Relaxed structures from a DFT study of BN adsorbed on Al-terminated Al3Ti(110)

They can include metastable forms and reference structures, such as a clean host or a free molecule. Learned potentials proposed many of the starting structures, and made any amorphous part.

A slab (Al66BNTi18), relaxed in rev-vdW-DF2 with the first 48 atoms held:
86
Lattice="10.842 0 0 -2.7105 12.9145 0 0 0 22.5" pbc="T T F"
Al 1.355 2.152 6
Al 4.066 2.152 6
Al 6.776 2.152 6
Al 9.487 2.152 6
Al -1.355 6.457 6
Al 1.355 6.457 6
Al 4.066 6.457 6
Al 6.776 6.457 6
Al -1.355 10.762 6
Al 1.355 10.762 6
Al 4.066 10.762 6
Al 6.776 10.762 6
Al 0 0 7.355
Ti 2.711 0 7.355
Al 5.421 0 7.355
Ti 8.132 0 7.355
Ti 0 4.305 7.355
Al 2.71 4.305 7.355
Ti 5.421 4.305 7.355
Al 8.132 4.305 7.355
Al 0 8.61 7.355
Ti 2.711 8.61 7.355
Al 5.421 8.61 7.355
Ti 8.131 8.61 7.355
Al 1.355 2.152 8.71
Al 4.066 2.152 8.71
Al 6.776 2.152 8.71
Al 9.487 2.152 8.71
Al -1.355 6.457 8.71
Al 1.355 6.457 8.71
Al 4.066 6.457 8.71
Al 6.776 6.457 8.71
Al -1.355 10.762 8.71
Al 1.355 10.762 8.71
Al 4.066 10.762 8.71
Al 6.776 10.762 8.71
Ti 0 0 10.066
Al 2.711 0 10.066
Ti 5.421 0 10.066
Al 8.132 0 10.066
Al 0 4.305 10.066
Ti 2.71 4.305 10.066
Al 5.421 4.305 10.066
Ti 8.132 4.305 10.066
Ti 0 8.61 10.066
Al 2.711 8.61 10.066
Ti 5.421 8.61 10.066
Al 8.131 8.61 10.066
Al 1.365 2.171 11.43
Al 4.056 2.172 11.433
Al 6.776 2.163 11.406
Al 9.488 2.162 11.405
Al -1.354 6.464 11.407
Al 1.358 6.457 11.408
Al 4.066 6.452 11.412
Al 6.775 6.459 11.413
Al -1.341 10.753 11.431
Al 1.341 10.752 11.43
Al 4.068 10.761 11.401
Al 6.775 10.76 11.403
Ti 2.712 0.032 12.653
Ti 5.422 12.911 12.745
Al 5.465 0.011 12.839
Al 10.799 0.009 12.838
Ti 0.004 4.298 12.805
Ti 5.419 4.295 12.809
Ti 2.706 8.634 12.805
Ti 8.136 8.639 12.807
Al 2.709 4.258 13.011
Al 8.135 4.318 12.993
Al 5.42 8.614 12.98
Al 0.001 8.709 13.045
Al 1.288 2.096 14.133
Al 4.131 2.092 14.137
Al 6.798 2.115 14.061
Al 9.464 2.117 14.059
Al -1.343 6.488 14.054
Al 1.352 6.485 14.052
Al 4.058 6.461 14.063
Al 6.775 6.464 14.067
Al 4.08 10.786 14.058
Al 6.76 10.786 14.061
Al -1.375 10.843 14.176
Al 1.373 10.846 14.169
N 2.707 0.981 14.787
B -0.009 12.479 14.819

A slab (Al66BNTi18), relaxed in rev-vdW-DF2 with the first 48 atoms held:
86
Lattice="10.842 0 0 -2.7105 12.9145 0 0 0 22.5" pbc="T T F"
Al 1.355 2.152 6
Al 4.066 2.152 6
Al 6.776 2.152 6
Al 9.487 2.152 6
Al -1.355 6.457 6
Al 1.355 6.457 6
Al 4.066 6.457 6
Al 6.776 6.457 6
Al -1.355 10.762 6
Al 1.355 10.762 6
Al 4.066 10.762 6
Al 6.776 10.762 6
Al 0 0 7.355
Ti 2.711 0 7.355
Al 5.421 0 7.355
Ti 8.132 0 7.355
Ti 0 4.305 7.355
Al 2.71 4.305 7.355
Ti 5.421 4.305 7.355
Al 8.132 4.305 7.355
Al 0 8.61 7.355
Ti 2.711 8.61 7.355
Al 5.421 8.61 7.355
Ti 8.131 8.61 7.355
Al 1.355 2.152 8.71
Al 4.066 2.152 8.71
Al 6.776 2.152 8.71
Al 9.487 2.152 8.71
Al -1.355 6.457 8.71
Al 1.355 6.457 8.71
Al 4.066 6.457 8.71
Al 6.776 6.457 8.71
Al -1.355 10.762 8.71
Al 1.355 10.762 8.71
Al 4.066 10.762 8.71
Al 6.776 10.762 8.71
Ti 0 0 10.066
Al 2.711 0 10.066
Ti 5.421 0 10.066
Al 8.132 0 10.066
Al 0 4.305 10.066
Ti 2.71 4.305 10.066
Al 5.421 4.305 10.066
Ti 8.132 4.305 10.066
Ti 0 8.61 10.066
Al 2.711 8.61 10.066
Ti 5.421 8.61 10.066
Al 8.131 8.61 10.066
Al 4.058 2.129 11.389
Al 6.782 2.129 11.389
Al 1.356 2.158 11.412
Al 9.484 2.158 11.412
Al 1.358 6.467 11.409
Al 9.483 6.467 11.408
Al -1.354 10.772 11.405
Al 1.352 10.771 11.402
Al 4.063 10.771 11.407
Al 6.779 10.772 11.409
Al 4.076 6.449 11.485
Al 6.767 6.449 11.491
Ti 5.418 4.212 12.72
Ti 2.704 0.003 12.782
Ti -0.002 4.318 12.79
Ti 2.701 8.637 12.774
Ti 8.141 8.637 12.77
Al 5.421 8.682 12.846
Ti 5.425 12.908 12.793
Al 0 8.63 12.946
Al 0 0.01 12.975
Al 5.418 0.007 12.967
Al 2.72 4.35 12.973
Al 8.116 4.357 12.977
Al 4.046 2.161 14.031
Al 6.79 2.164 14.031
Al 1.353 2.161 14.062
Al 9.483 2.162 14.062
Al -1.324 6.479 14.064
Al 1.325 6.477 14.064
Al -1.353 10.773 14.058
Al 1.35 10.771 14.058
Al 4.059 10.771 14.074
Al 6.784 10.773 14.072
Al 3.954 6.773 14.266
Al 6.896 6.801 14.285
B 5.432 5.111 14.668
N 5.427 6.253 15.402
